Relaxed point defects in RuOsTe4 (P212121)

Each is one defect in a periodic cell, named by the atoms that it adds and removes. Nearby atoms may have rearranged, and its site needn't be the most stable one. Unless it was free, the lattice is the bulk crystal's, which may come from another functional.

Os in place of one Te atom (Os17Ru16Te63, charge +1, atomic moments summing to 1 μB), loosely relaxed in r2SCAN+rVV10:
96
Lattice="0 13.0305 0 12.8431 6.5153 0 0 6.5153 -12.8925" pbc="T T T"
Te 2.345 8.576 -12.058
Te 2.381 15.092 -12.071
Te 8.786 15.065 -12.053
Te 0.844 18.346 -12.074
Te 8.784 21.585 -12.058
Te 0.849 11.825 -12.049
Te 7.28 11.814 -12.045
Te 7.251 18.325 -12.036
Os 3.314 17.474 -11.448
Ru 0.008 7.652 -11.236
Os 3.215 10.923 -11.241
Os 9.643 10.908 -11.24
Ru 0.019 14.181 -11.241
Ru 6.432 14.16 -11.232
Os 9.629 17.426 -11.249
Ru 6.435 20.682 -11.238
Te 5.608 10.1 -10.499
Te 4.039 13.363 -10.498
Te 10.461 13.354 -10.502
Te 5.625 16.599 -10.51
Te 12.021 16.612 -10.507
Te 4.047 19.892 -10.543
Te 10.464 19.872 -10.513
Te 12.035 23.127 -10.506
Te 0.822 6.838 -8.834
Te 2.406 10.102 -8.832
Te 8.827 10.097 -8.828
Te 0.82 13.351 -8.834
Te 7.238 13.351 -8.827
Te 2.401 16.605 -8.838
Te 8.828 16.615 -8.831
Te 7.245 19.87 -8.83
Ru 0.004 4.391 -8.115
Os 3.216 7.641 -8.113
Ru 0.005 10.902 -8.112
Ru 6.427 10.907 -8.099
Os 3.213 14.161 -8.102
Os 9.631 14.158 -8.104
Ru 6.42 17.416 -8.108
Os 9.64 20.673 -8.109
Te 5.566 8.562 -7.294
Te 4.073 11.815 -7.279
Te 10.497 11.81 -7.277
Te 5.559 15.078 -7.284
Te 11.981 15.081 -7.296
Te 4.075 18.327 -7.291
Te 10.502 18.325 -7.282
Te 11.987 21.595 -7.298
Te 0.859 4.471 -5.618
Te 2.372 7.73 -5.593
Te 8.786 7.715 -5.604
Te 0.863 10.99 -5.617
Te 7.289 10.984 -5.608
Te 2.356 14.23 -5.586
Te 8.784 14.236 -5.595
Te 7.281 17.498 -5.61
Ru 3.207 5.375 -4.797
Os 0.007 8.631 -4.799
Os 6.434 8.632 -4.793
Ru 3.224 11.879 -4.792
Ru 9.623 11.887 -4.783
Os 0.001 15.147 -4.794
Os 6.425 15.142 -4.781
Ru 9.631 18.402 -4.791
Te 5.597 6.187 -4.069
Te 10.449 9.44 -4.06
Te 4.064 9.482 -4.064
Te 5.59 12.703 -4.067
Te 12.018 12.702 -4.067
Te 4.025 15.957 -4.055
Te 10.453 15.957 -4.059
Te 12.029 19.221 -4.065
Te 0.814 2.925 -2.393
Te 2.381 6.186 -2.399
Te 8.812 6.186 -2.396
Te 7.216 9.421 -2.382
Te 0.805 9.457 -2.399
Te 8.779 12.695 -2.383
Te 7.23 15.94 -2.378
Te 2.466 12.644 -2.299
Os 6.412 5.372 -1.656
Ru 9.621 8.64 -1.658
Os 12.831 11.896 -1.663
Ru 9.629 15.146 -1.657
Os 12.825 18.41 -1.658
Ru 3.271 8.767 -1.632
Os 6.195 11.8 -1.596
Ru 3.207 15.17 -1.641
Os 3.922 10.975 -0.902
Te 10.477 10.982 -0.854
Te 10.48 17.493 -0.855
Te 4.063 4.473 -0.845
Te 5.579 7.729 -0.819
Te 11.978 7.736 -0.84
Te 5.52 14.231 -0.811
Te 11.99 14.247 -0.839

Os in place of one Te atom (Os17Ru16Te63, charge +3, atomic moments summing to 0.8 μB), relaxed in r2SCAN+rVV10:
96
Lattice="0 13.0305 0 12.8431 6.5153 0 0 6.5153 -12.8925" pbc="T T T"
Te 7.279 11.778 -12.051
Te 8.79 15.043 -12.063
Te 0.871 18.333 -12.057
Te 7.305 18.311 -12.072
Te 8.772 21.565 -12.063
Te 2.399 8.504 -12.033
Te 0.859 11.81 -12.046
Te 2.359 15.091 -12.021
Ru 0.027 7.637 -11.239
Os 3.218 10.878 -11.232
Os 9.644 10.896 -11.245
Ru 6.425 14.124 -11.236
Ru 0.008 14.165 -11.227
Os 9.634 17.415 -11.24
Os 3.319 17.61 -11.141
Ru 6.247 20.551 -11.115
Te 5.662 16.538 -10.568
Te 5.58 10.06 -10.471
Te 4.027 13.335 -10.505
Te 10.46 13.348 -10.512
Te 12.034 16.595 -10.512
Te 10.456 19.864 -10.507
Te 12.036 23.118 -10.503
Os 4.563 19.298 -9.925
Te 0.837 6.807 -8.863
Te 2.392 10.087 -8.838
Te 8.838 10.112 -8.828
Te 0.812 13.339 -8.83
Te 7.249 13.348 -8.837
Te 2.375 16.582 -8.803
Te 8.819 16.63 -8.839
Te 7.283 19.911 -8.778
Os 3.314 7.551 -8.284
Ru 6.317 17.537 -8.216
Ru 0.013 4.387 -8.107
Ru 0.002 10.889 -8.106
Ru 6.428 10.909 -8.091
Os 3.211 14.152 -8.108
Os 9.633 14.168 -8.108
Os 9.657 20.684 -8.1
Te 5.587 8.589 -7.264
Te 4.074 11.802 -7.267
Te 10.502 11.819 -7.276
Te 5.55 15.095 -7.32
Te 11.996 15.069 -7.298
Te 10.504 18.33 -7.278
Te 11.996 21.597 -7.283
Te 4.018 18.283 -7.212
Te 0.845 4.478 -5.587
Te 2.359 7.731 -5.586
Te 8.791 7.739 -5.581
Te 0.86 10.993 -5.606
Te 7.293 10.998 -5.598
Te 2.349 14.24 -5.594
Te 8.776 14.245 -5.602
Te 7.271 17.519 -5.632
Ru 3.209 5.397 -4.766
Os 0.004 8.634 -4.797
Os 6.413 8.643 -4.775
Ru 3.216 11.898 -4.779
Ru 9.637 11.902 -4.788
Os 6.409 15.174 -4.814
Ru 9.627 18.409 -4.799
Os 12.837 21.667 -4.784
Te 5.61 12.72 -4.062
Te 12.025 12.713 -4.053
Te 4.014 15.968 -4.054
Te 10.446 15.963 -4.063
Te 12.022 19.22 -4.058
Te 5.605 6.2 -4.047
Te 4.025 9.462 -4.038
Te 10.451 9.455 -4.046
Te 0.818 2.931 -2.377
Te 2.388 6.208 -2.362
Te 8.814 6.188 -2.392
Te 0.816 9.447 -2.387
Te 7.248 9.448 -2.377
Te 2.385 12.718 -2.398
Te 8.822 12.707 -2.396
Te 7.236 15.955 -2.389
Os 0.003 5.383 -1.652
Os 6.422 5.366 -1.658
Ru 9.637 8.627 -1.656
Os 0.007 11.891 -1.66
Ru 9.63 15.145 -1.661
Ru 3.209 8.658 -1.625
Os 6.432 11.9 -1.648
Ru 3.204 15.138 -1.648
Te 4.071 11.019 -0.852
Te 10.494 10.973 -0.854
Te 10.489 17.489 -0.859
Te 4.063 4.453 -0.844
Te 5.57 7.726 -0.839
Te 11.999 7.733 -0.837
Te 5.542 14.232 -0.815
Te 11.993 14.253 -0.832

Os in place of one Te atom (Os17Ru16Te63, charge -1, atomic moments summing to 1 μB), loosely relaxed in r2SCAN+rVV10:
96
Lattice="0 13.0305 0 12.8431 6.5153 0 0 6.5153 -12.8925" pbc="T T T"
Te 2.348 8.585 -12.055
Te 2.361 15.115 -12.072
Te 8.774 15.089 -12.055
Te 7.258 18.334 -12.056
Te 0.856 18.364 -12.071
Te 8.769 21.6 -12.06
Te 0.861 11.841 -12.046
Te 7.279 11.838 -12.042
Os 3.263 17.479 -11.367
Ru 0.002 7.666 -11.233
Os 3.217 10.931 -11.235
Os 9.64 10.918 -11.238
Ru 0.007 14.186 -11.234
Ru 6.431 14.179 -11.224
Os 9.639 17.439 -11.238
Ru 6.427 20.693 -11.229
Te 5.611 10.112 -10.497
Te 4.029 13.384 -10.498
Te 10.451 13.37 -10.504
Te 5.615 16.628 -10.52
Te 12.031 16.627 -10.5
Te 4.037 19.889 -10.534
Te 10.45 19.888 -10.507
Te 12.04 23.146 -10.502
Te 0.825 6.848 -8.834
Te 2.398 10.115 -8.831
Te 8.818 10.114 -8.83
Te 0.823 13.368 -8.831
Te 7.242 13.366 -8.826
Te 2.393 16.617 -8.824
Te 8.818 16.63 -8.831
Te 7.245 19.882 -8.831
Ru -0.001 4.409 -8.097
Os 3.214 7.659 -8.108
Ru 0.003 10.924 -8.101
Ru 6.425 10.924 -8.096
Os 3.21 14.177 -8.089
Os 9.634 14.177 -8.098
Ru 6.419 17.438 -8.099
Os 9.637 20.695 -8.099
Te 5.564 8.58 -7.287
Te 4.07 11.826 -7.276
Te 10.491 11.825 -7.275
Te 5.56 15.097 -7.286
Te 11.988 15.095 -7.291
Te 4.068 18.342 -7.284
Te 10.493 18.341 -7.277
Te 11.987 21.611 -7.29
Te 0.867 4.483 -5.607
Te 8.775 7.735 -5.592
Te 2.373 7.751 -5.581
Te 0.872 11 -5.606
Te 7.288 11.006 -5.6
Te 2.351 14.234 -5.573
Te 8.773 14.25 -5.591
Te 7.286 17.515 -5.605
Ru 3.214 5.39 -4.789
Os 6.423 8.651 -4.785
Ru 3.224 11.89 -4.793
Ru 9.634 11.907 -4.782
Os 6.417 15.162 -4.784
Os 12.842 15.162 -4.79
Ru 9.636 18.423 -4.784
Os 12.841 21.677 -4.786
Te 5.603 6.207 -4.054
Te 5.589 12.722 -4.051
Te 12.029 12.713 -4.054
Te 10.445 15.973 -4.053
Te 4.052 9.501 -4.016
Te 10.445 9.459 -4.05
Te 4.021 15.968 -4.043
Te 12.041 19.23 -4.049
Te 0.827 2.925 -2.383
Te 2.385 6.199 -2.391
Te 8.802 6.208 -2.389
Te 0.817 9.47 -2.39
Te 7.218 9.471 -2.37
Te 8.777 12.713 -2.385
Te 7.229 15.961 -2.372
Te 2.523 12.598 -2.261
Os 0.001 5.381 -1.653
Ru 9.626 8.648 -1.652
Ru 9.633 15.156 -1.653
Os 6.411 5.393 -1.648
Ru 3.229 8.72 -1.636
Os 6.323 11.877 -1.645
Ru 3.216 15.168 -1.634
Os 12.824 18.411 -1.646
Te 10.484 10.997 -0.853
Te 10.475 17.508 -0.856
Te 4.059 4.48 -0.848
Te 11.983 7.742 -0.839
Te 5.566 7.765 -0.818
Os 3.947 10.959 -0.839
Te 5.531 14.223 -0.82
Te 11.993 14.255 -0.841

Te in place of one Ru atom (Os16Ru15Te65, charge +2), relaxed in r2SCAN+rVV10:
96
Lattice="0 13.0305 0 12.8431 6.5153 0 0 6.5153 -12.8925" pbc="T T T"
Te 2.574 8.584 -12.169
Te 0.884 11.826 -12.073
Te 7.261 11.814 -12.062
Te 2.372 15.033 -12.06
Te 8.747 15.109 -12.087
Te 0.918 18.141 -12.121
Te 7.244 18.344 -12.057
Te 8.759 21.585 -12.077
Os 3.248 10.908 -11.263
Os 9.579 17.457 -11.253
Os 9.612 10.89 -11.24
Ru 0.004 14.163 -11.237
Ru 6.419 14.16 -11.236
Os 3.236 17.384 -11.237
Ru 6.419 20.681 -11.236
Te 0 7.673 -11.068
Te 5.622 10.097 -10.498
Te 4.034 13.347 -10.499
Te 5.617 16.596 -10.497
Te 4.038 19.845 -10.489
Te 10.424 19.914 -10.516
Te 12.011 23.111 -10.482
Te 10.205 13.293 -10.426
Te 11.921 16.893 -10.415
Te 2.4 10.086 -8.852
Te 8.804 10.083 -8.826
Te 0.828 13.356 -8.83
Te 7.199 13.359 -8.81
Te 2.409 16.587 -8.822
Te 8.794 16.619 -8.821
Te 7.234 19.865 -8.84
Te 0.895 6.692 -8.53
Os 3.234 7.643 -8.077
Ru 0.005 10.931 -8.08
Ru 6.422 10.912 -8.104
Ru 12.838 10.867 -8.061
Os 3.213 14.153 -8.1
Os 9.604 14.161 -8.066
Ru 6.419 17.427 -8.102
Os 9.623 20.672 -8.106
Te 5.577 8.569 -7.298
Te 4.068 11.8 -7.287
Te 10.473 11.789 -7.262
Te 5.553 15.087 -7.288
Te 11.955 15.096 -7.28
Te 4.086 18.315 -7.268
Te 10.483 18.33 -7.274
Te 11.976 21.56 -7.289
Te 0.863 4.451 -5.588
Te 2.373 7.736 -5.563
Te 8.767 7.72 -5.602
Te 0.882 10.977 -5.603
Te 7.282 10.992 -5.611
Te 2.354 14.23 -5.604
Te 8.771 14.237 -5.572
Te 7.287 17.509 -5.614
Ru 3.213 5.38 -4.79
Os 6.416 8.639 -4.796
Ru 3.219 11.892 -4.792
Ru 9.632 11.893 -4.783
Os 6.425 15.159 -4.802
Os 12.838 15.153 -4.791
Ru 9.637 18.408 -4.791
Os 12.84 21.657 -4.799
Te 5.609 6.195 -4.07
Te 10.437 9.45 -4.081
Te 4.036 9.457 -4.051
Te 5.611 12.71 -4.073
Te 12.025 12.704 -4.063
Te 4.036 15.973 -4.105
Te 10.449 15.964 -4.053
Te 12.035 19.208 -4.086
Te 0.853 2.95 -2.425
Te 2.393 6.197 -2.399
Te 8.813 6.195 -2.411
Te 0.823 9.432 -2.397
Te 7.227 9.454 -2.401
Te 2.412 12.701 -2.407
Te 8.811 12.713 -2.399
Te 7.256 15.974 -2.408
Os 0.002 5.375 -1.655
Os 6.433 5.389 -1.671
Ru 3.214 8.631 -1.661
Ru 9.618 8.641 -1.693
Os 0.01 11.885 -1.66
Os 6.424 11.899 -1.669
Ru 3.266 15.162 -1.726
Ru 9.637 15.152 -1.663
Te 11.948 7.739 -1.033
Te 4.093 4.483 -0.888
Te 4.082 10.972 -0.858
Te 10.47 10.993 -0.864
Te 5.604 14.26 -0.867
Te 10.477 17.497 -0.86
Te 5.571 7.735 -0.842
Te 11.988 14.249 -0.835

Te in place of one Ru atom (Os16Ru15Te65, charge +4), relaxed in r2SCAN+rVV10:
96
Lattice="0 13.0305 0 12.8431 6.5153 0 0 6.5153 -12.8925" pbc="T T T"
Te 2.574 8.597 -12.145
Te 0.9 11.833 -12.088
Te 7.258 11.807 -12.064
Te 2.376 15.03 -12.057
Te 8.749 15.082 -12.08
Te 0.918 18.116 -12.142
Te 7.26 18.341 -12.053
Te 8.754 21.578 -12.08
Os 3.243 10.912 -11.252
Os 9.621 10.889 -11.254
Ru 0.002 14.156 -11.242
Ru 6.423 14.157 -11.236
Os 3.226 17.406 -11.232
Os 9.607 17.422 -11.244
Ru 6.423 20.679 -11.233
Te 12.822 14.196 -11.1
Te 5.623 10.099 -10.496
Te 4.04 13.355 -10.495
Te 5.619 16.595 -10.504
Te 4.045 19.848 -10.486
Te 10.421 19.909 -10.513
Te 12.009 23.096 -10.5
Te 10.196 13.269 -10.409
Te 11.944 16.913 -10.403
Te 2.408 10.102 -8.834
Te 8.802 10.082 -8.828
Te 0.827 13.366 -8.829
Te 7.197 13.36 -8.807
Te 2.414 16.596 -8.821
Te 8.793 16.617 -8.813
Te 7.234 19.865 -8.834
Te 0.892 6.718 -8.53
Os 3.219 7.648 -8.086
Ru 0.009 10.921 -8.078
Ru 6.423 10.912 -8.102
Ru 12.839 10.897 -8.097
Os 3.21 14.157 -8.098
Os 9.611 14.169 -8.071
Ru 6.417 17.427 -8.104
Os 9.626 20.679 -8.102
Te 5.576 8.567 -7.294
Te 4.077 11.81 -7.279
Te 10.471 11.788 -7.262
Te 5.549 15.089 -7.286
Te 11.947 15.107 -7.271
Te 4.086 18.319 -7.27
Te 10.479 18.333 -7.269
Te 11.977 21.575 -7.288
Te 0.864 4.461 -5.594
Te 2.375 7.74 -5.559
Te 8.765 7.722 -5.598
Te 0.89 10.98 -5.597
Te 7.282 10.99 -5.61
Te 2.355 14.234 -5.6
Te 8.765 14.233 -5.574
Te 7.285 17.509 -5.612
Ru 3.215 5.379 -4.789
Os 6.414 8.639 -4.796
Ru 3.22 11.893 -4.79
Ru 9.631 11.895 -4.783
Os 6.42 15.157 -4.802
Os 12.838 15.155 -4.793
Ru 9.636 18.41 -4.786
Os 12.84 21.666 -4.803
Te 5.609 6.194 -4.069
Te 10.435 9.454 -4.082
Te 5.614 12.709 -4.067
Te 12.023 12.709 -4.066
Te 4.038 15.977 -4.094
Te 10.443 15.962 -4.058
Te 12.032 19.209 -4.099
Te 4.037 9.46 -4.048
Te 0.854 2.964 -2.428
Te 2.397 6.199 -2.401
Te 8.802 6.195 -2.41
Te 0.824 9.422 -2.401
Te 7.229 9.447 -2.404
Te 2.418 12.694 -2.406
Te 8.811 12.711 -2.398
Te 7.247 15.969 -2.408
Os 0.005 5.375 -1.659
Os 6.429 5.384 -1.67
Ru 3.216 8.634 -1.659
Ru 9.625 8.632 -1.685
Os 6.431 11.889 -1.663
Ru 9.629 15.149 -1.663
Ru 3.247 15.15 -1.712
Os 0.011 11.886 -1.642
Te 11.94 7.71 -1.079
Te 4.089 4.481 -0.886
Te 4.089 10.971 -0.856
Te 10.473 10.989 -0.87
Te 5.601 14.251 -0.864
Te 10.468 17.492 -0.869
Te 5.573 7.731 -0.842
Te 11.981 14.248 -0.84

Te in place of one Ru atom (Os16Ru15Te65, charge +3, atomic moments summing to 0.9 μB), relaxed in r2SCAN+rVV10:
96
Lattice="0 13.0305 0 12.8431 6.5153 0 0 6.5153 -12.8925" pbc="T T T"
Te 2.574 8.59 -12.155
Te 0.893 11.83 -12.082
Te 7.26 11.81 -12.063
Te 2.376 15.033 -12.059
Te 8.748 15.094 -12.082
Te 0.916 18.126 -12.134
Te 7.253 18.342 -12.054
Te 8.757 21.581 -12.078
Os 3.245 10.911 -11.257
Os 9.616 10.888 -11.246
Ru 0.005 14.159 -11.24
Ru 6.419 14.158 -11.236
Os 3.23 17.398 -11.235
Os 9.594 17.438 -11.248
Ru 6.422 20.68 -11.234
Te 12.829 14.191 -11.088
Te 5.622 10.098 -10.497
Te 4.036 13.351 -10.495
Te 5.616 16.595 -10.5
Te 4.042 19.847 -10.486
Te 10.424 19.911 -10.516
Te 12.01 23.103 -10.491
Te 10.2 13.28 -10.419
Te 11.935 16.904 -10.408
Te 2.406 10.095 -8.841
Te 8.802 10.082 -8.826
Te 0.827 13.362 -8.829
Te 7.198 13.359 -8.809
Te 2.412 16.592 -8.822
Te 8.793 16.618 -8.817
Te 7.234 19.866 -8.835
Te 0.893 6.708 -8.53
Os 3.226 7.646 -8.081
Ru 0.008 10.926 -8.079
Ru 6.422 10.912 -8.103
Ru 12.839 10.884 -8.081
Os 3.21 14.156 -8.097
Os 9.608 14.165 -8.07
Ru 6.417 17.427 -8.103
Os 9.625 20.675 -8.106
Te 5.575 8.568 -7.295
Te 4.073 11.806 -7.281
Te 10.472 11.789 -7.263
Te 5.551 15.087 -7.287
Te 11.951 15.102 -7.276
Te 4.085 18.317 -7.268
Te 10.482 18.332 -7.272
Te 11.977 21.57 -7.289
Te 0.863 4.457 -5.591
Te 2.375 7.738 -5.56
Te 8.768 7.721 -5.601
Te 0.885 10.979 -5.6
Te 7.283 10.991 -5.61
Te 2.353 14.233 -5.6
Te 8.769 14.235 -5.574
Te 7.287 17.508 -5.613
Ru 3.214 5.379 -4.788
Os 6.417 8.639 -4.797
Ru 3.218 11.893 -4.79
Ru 9.632 11.894 -4.784
Os 6.423 15.157 -4.802
Os 12.838 15.155 -4.793
Ru 9.638 18.409 -4.789
Os 12.839 21.663 -4.8
Te 5.61 6.194 -4.07
Te 4.038 9.459 -4.051
Te 10.434 9.451 -4.08
Te 5.612 12.709 -4.071
Te 12.024 12.708 -4.064
Te 4.038 15.974 -4.098
Te 10.446 15.962 -4.055
Te 12.034 19.21 -4.093
Te 0.853 2.956 -2.425
Te 2.395 6.198 -2.4
Te 8.809 6.194 -2.411
Te 0.822 9.427 -2.399
Te 7.229 9.451 -2.404
Te 2.413 12.698 -2.406
Te 8.812 12.711 -2.4
Te 7.251 15.972 -2.408
Os 0.003 5.375 -1.657
Os 6.431 5.387 -1.67
Ru 3.216 8.633 -1.662
Ru 9.621 8.636 -1.688
Os 0.009 11.885 -1.651
Os 6.428 11.894 -1.666
Ru 9.633 15.15 -1.663
Ru 3.256 15.157 -1.717
Te 11.943 7.723 -1.058
Te 4.092 4.482 -0.887
Te 4.085 10.972 -0.858
Te 10.471 10.99 -0.867
Te 5.603 14.255 -0.865
Te 10.471 17.493 -0.863
Te 5.572 7.734 -0.844
Te 11.984 14.248 -0.837

Te in place of one Os atom (Os15Ru16Te65, charge +2), relaxed in r2SCAN+rVV10:
96
Lattice="0 13.0305 0 12.8431 6.5153 0 0 6.5153 -12.8925" pbc="T T T"
Te 2.363 8.55 -12.051
Te 0.858 11.817 -12.051
Te 8.759 15.076 -12.052
Te 7.24 11.808 -12.015
Te 2.371 15.055 -12.043
Te 7.276 18.333 -12.041
Te 8.748 21.564 -12.022
Te 0.898 18.327 -11.848
Os 3.211 10.9 -11.236
Os 9.584 10.892 -11.176
Ru 0.001 14.166 -11.239
Ru 6.422 14.159 -11.222
Ru 12.832 14.174 -11.231
Os 3.231 17.412 -11.206
Os 9.635 17.422 -11.238
Ru 6.416 20.669 -11.221
Te 5.592 10.08 -10.486
Te 4.032 13.347 -10.499
Te 10.429 13.357 -10.492
Te 5.623 16.599 -10.492
Te 12.024 16.622 -10.496
Te 4.034 19.866 -10.492
Te 10.449 19.864 -10.5
Te 11.994 23.103 -10.469
Te 0.813 6.85 -8.816
Te 2.394 10.097 -8.838
Te 8.804 10.089 -8.788
Te 7.235 13.347 -8.824
Te 0.822 13.352 -8.836
Te 2.404 16.609 -8.809
Te 8.807 16.605 -8.842
Te 7.241 19.861 -8.829
Os 3.21 7.649 -8.106
Ru 0.004 10.909 -8.107
Ru 6.416 10.903 -8.096
Ru 12.842 10.924 -8.103
Os 3.213 14.165 -8.107
Os 9.625 14.167 -8.101
Ru 6.426 17.422 -8.103
Os 9.634 20.678 -8.101
Te 5.563 8.559 -7.297
Te 4.074 11.81 -7.307
Te 10.488 11.818 -7.275
Te 5.567 15.077 -7.297
Te 11.967 15.093 -7.306
Te 4.077 18.327 -7.281
Te 10.472 18.312 -7.317
Te 11.987 21.624 -7.327
Te 0.875 4.509 -5.623
Te 2.363 7.716 -5.615
Te 8.76 7.727 -5.612
Te 0.891 10.97 -5.628
Te 7.295 10.983 -5.621
Te 8.774 14.244 -5.597
Te 2.367 14.259 -5.619
Te 7.272 17.5 -5.613
Ru 3.222 5.387 -4.786
Os 6.424 8.633 -4.797
Ru 3.237 11.895 -4.824
Ru 9.632 11.903 -4.79
Os 6.419 15.15 -4.792
Os 12.839 15.131 -4.817
Os 0.003 15.195 -4.839
Ru 9.608 18.411 -4.815
Te 11.944 19.355 -4.376
Te 5.613 6.19 -4.059
Te 4.047 9.439 -4.071
Te 10.434 9.473 -4.074
Te 5.642 12.699 -4.085
Te 12.019 12.696 -4.071
Te 4.038 15.98 -4.067
Te 10.446 15.967 -4.045
Te 0.934 9.168 -2.474
Te 2.649 12.774 -2.478
Te 0.834 2.939 -2.413
Te 2.417 6.148 -2.384
Te 8.808 6.209 -2.404
Te 7.231 9.456 -2.395
Te 8.808 12.714 -2.398
Te 7.228 15.958 -2.392
Te 0.025 11.888 -1.821
Os 6.427 5.376 -1.654
Ru 9.613 8.67 -1.662
Os 6.426 11.896 -1.655
Os 12.842 11.893 -1.658
Ru 3.238 15.164 -1.661
Ru 3.267 8.594 -1.646
Ru 9.6 15.143 -1.635
Te 4.084 4.463 -0.832
Te 5.6 7.724 -0.825
Te 11.918 7.926 -0.763
Te 4.096 10.935 -0.819
Te 10.471 11.012 -0.85
Te 11.967 14.241 -0.815
Te 5.585 14.253 -0.821
Te 10.283 17.458 -0.745

Te in place of one Os atom (Os15Ru16Te65, charge +4), relaxed in r2SCAN+rVV10:
96
Lattice="0 13.0305 0 12.8431 6.5153 0 0 6.5153 -12.8925" pbc="T T T"
Te 8.752 15.078 -12.054
Te 2.372 8.557 -12.045
Te 0.865 11.82 -12.049
Te 7.244 11.817 -12.018
Te 2.369 15.059 -12.04
Te 7.274 18.337 -12.041
Te 8.752 21.565 -12.024
Te 0.907 18.36 -11.801
Ru 12.832 14.176 -11.253
Os 3.219 10.905 -11.237
Os 9.605 10.904 -11.191
Ru -0.001 14.166 -11.236
Ru 6.416 14.168 -11.227
Os 3.221 17.421 -11.215
Os 9.634 17.418 -11.238
Ru 6.421 20.673 -11.22
Te 5.601 10.085 -10.486
Te 4.032 13.351 -10.499
Te 10.426 13.365 -10.494
Te 5.62 16.607 -10.49
Te 12.026 16.633 -10.493
Te 4.045 19.869 -10.492
Te 10.447 19.862 -10.497
Te 11.995 23.089 -10.468
Te 0.815 6.848 -8.805
Te 2.398 10.099 -8.836
Te 8.803 10.085 -8.799
Te 0.824 13.348 -8.834
Te 7.233 13.348 -8.828
Te 2.407 16.602 -8.809
Te 8.802 16.602 -8.843
Te 7.244 19.861 -8.829
Ru 0 4.4 -8.1
Os 3.21 7.647 -8.111
Ru 0.004 10.908 -8.103
Ru 6.42 10.904 -8.097
Os 3.213 14.16 -8.106
Os 9.626 14.166 -8.105
Ru 6.425 17.424 -8.104
Os 9.635 20.68 -8.101
Te 5.566 8.558 -7.299
Te 4.08 11.812 -7.306
Te 10.489 11.815 -7.283
Te 5.567 15.079 -7.299
Te 11.959 15.09 -7.31
Te 4.076 18.324 -7.284
Te 10.469 18.308 -7.322
Te 11.987 21.614 -7.319
Te 0.872 4.493 -5.621
Te 2.365 7.712 -5.62
Te 8.759 7.724 -5.611
Te 0.901 10.959 -5.635
Te 7.297 10.98 -5.625
Te 8.768 14.236 -5.605
Te 2.37 14.258 -5.616
Te 7.274 17.501 -5.619
Ru 3.219 5.381 -4.788
Os 6.425 8.633 -4.795
Ru 3.231 11.884 -4.818
Ru 9.632 11.897 -4.794
Os 6.419 15.149 -4.795
Os 12.836 15.14 -4.817
Os 0 15.162 -4.802
Ru 9.624 18.406 -4.804
Te 11.947 19.334 -4.378
Te 5.615 6.188 -4.063
Te 4.047 9.44 -4.083
Te 10.429 9.464 -4.073
Te 5.645 12.697 -4.088
Te 12.016 12.688 -4.073
Te 4.04 15.98 -4.064
Te 10.437 15.954 -4.059
Te 0.915 9.148 -2.486
Te 2.653 12.796 -2.494
Te 0.834 2.954 -2.39
Te 2.42 6.153 -2.384
Te 8.804 6.21 -2.406
Te 7.226 9.459 -2.391
Te 8.803 12.706 -2.402
Te 7.227 15.957 -2.395
Te 0.041 11.874 -1.789
Os -0.001 5.383 -1.656
Os 6.425 5.379 -1.656
Ru 3.245 8.627 -1.655
Ru 9.62 8.65 -1.666
Os 6.421 11.902 -1.655
Ru 9.605 15.139 -1.645
Ru 3.231 15.166 -1.648
Te 10.468 11.016 -0.851
Te 4.091 4.469 -0.829
Te 5.587 7.728 -0.828
Te 4.093 10.964 -0.828
Te 11.953 14.236 -0.802
Te 5.59 14.262 -0.818
Te 10.282 17.446 -0.767
Te 11.912 7.941 -0.745
